Relaxed structures: Zn0.5Cd0.5Se/Hg0.125Zn0.5625Cd0.1875Mg0.125Se on InP(001)

Each layer is strained to the substrate's lattice, and an alloy is one quasirandom cell.

A superlattice of the two layers (Cd17Hg4Mg3Se48Zn24), relaxed in r2SCAN:
96
Lattice="8.3226 0 0 0 8.3226 0 0 0 34.8728" pbc="T T T"
Zn 0.034 0.013 0.816
Cd 4.119 0 0.838
Cd 4.122 4.15 0.905
Cd 0.035 4.155 0.885
Se 6.36 0.078 2.244
Se 6.245 4.071 2.434
Se 1.955 8.317 2.355
Se 2.074 4.16 2.534
Zn 6.283 2.021 3.744
Zn 2.043 2.029 3.764
Zn 2.04 6.286 3.775
Cd 6.292 6.297 3.823
Se 4.164 1.948 5.027
Se -0.001 2.069 5.153
Se 4.036 6.346 5.176
Se 0.137 6.234 5.306
Zn 0.036 0.036 6.549
Zn 4.12 0.034 6.542
Zn 0.035 4.106 6.565
Cd 4.113 4.099 6.56
Se 6.24 0.003 7.801
Se 2.077 0.123 7.93
Se 6.355 4.161 7.953
Se 1.953 4.044 8.085
Zn 2.045 2.027 9.464
Cd 6.3 2.024 9.483
Cd 2.031 6.301 9.461
Cd 6.296 6.303 9.476
Se 4.049 2.045 10.847
Se 0.134 1.92 11.001
Se 4.16 6.274 10.994
Se 0.004 6.391 11.148
Cd 0.043 4.11 12.453
Cd 4.101 4.11 12.457
Zn 0.043 0.045 12.594
Cd 4.107 0.053 12.57
Se 6.34 0.16 13.988
Se 6.233 4.029 13.968
Se 1.973 0.012 14.136
Se 2.073 4.161 14.111
Zn 2.055 6.224 15.446
Cd 6.246 6.244 15.368
Zn 2.063 2.111 15.46
Zn 6.255 2.119 15.47
Se 0.007 2.214 16.819
Se 4.149 2.177 16.785
Se 4.063 6.166 16.836
Se 0.078 6.128 16.87
Zn 4.136 4.168 18.244
Hg 0.023 0.024 18.299
Cd 4.127 0.023 18.303
Zn 0.022 4.163 18.318
Se 6.218 4.113 19.595
Se 2.102 4.252 19.673
Se 6.218 0.065 19.869
Se 2.091 8.213 19.936
Zn 2.103 6.159 21.245
Hg 2.104 2.164 21.306
Mg 6.224 2.167 21.261
Cd 6.225 6.168 21.254
Se 0.123 6.157 22.684
Se 4.042 6.222 22.747
Se 8.241 2.142 22.81
Se 4.239 2.081 22.87
Zn 0.033 4.189 24.125
Zn 4.128 4.188 24.129
Mg 0.042 8.276 24.124
Zn 4.127 8.281 24.146
Se 6.24 4.275 25.387
Se 2.084 4.152 25.493
Se 6.189 8.197 25.486
Se 2.141 0 25.605
Zn 2.107 2.123 26.895
Cd 6.22 2.114 26.891
Zn 2.108 6.193 26.881
Zn 6.215 6.193 26.882
Se 4.164 6.11 28.239
Se 8.32 6.105 28.172
Se 0.119 2.201 28.31
Se 4.043 2.199 28.373
Zn 0.026 4.2 29.722
Hg 0.033 8.262 29.686
Cd 4.13 8.273 29.727
Zn 4.137 4.201 29.781
Se 6.268 4.129 31.065
Se 2.055 4.347 31.144
Se 6.239 0.047 31.26
Se 2.082 8.185 31.345
Hg 2.058 2.169 32.642
Mg 6.289 2.132 32.672
Cd 6.278 6.197 32.715
Zn 2.049 6.217 32.765
Se 4.061 6.202 34.147
Se 4.234 2.11 34.151
Se 8.28 1.999 34.26
Se 0.102 6.322 34.257
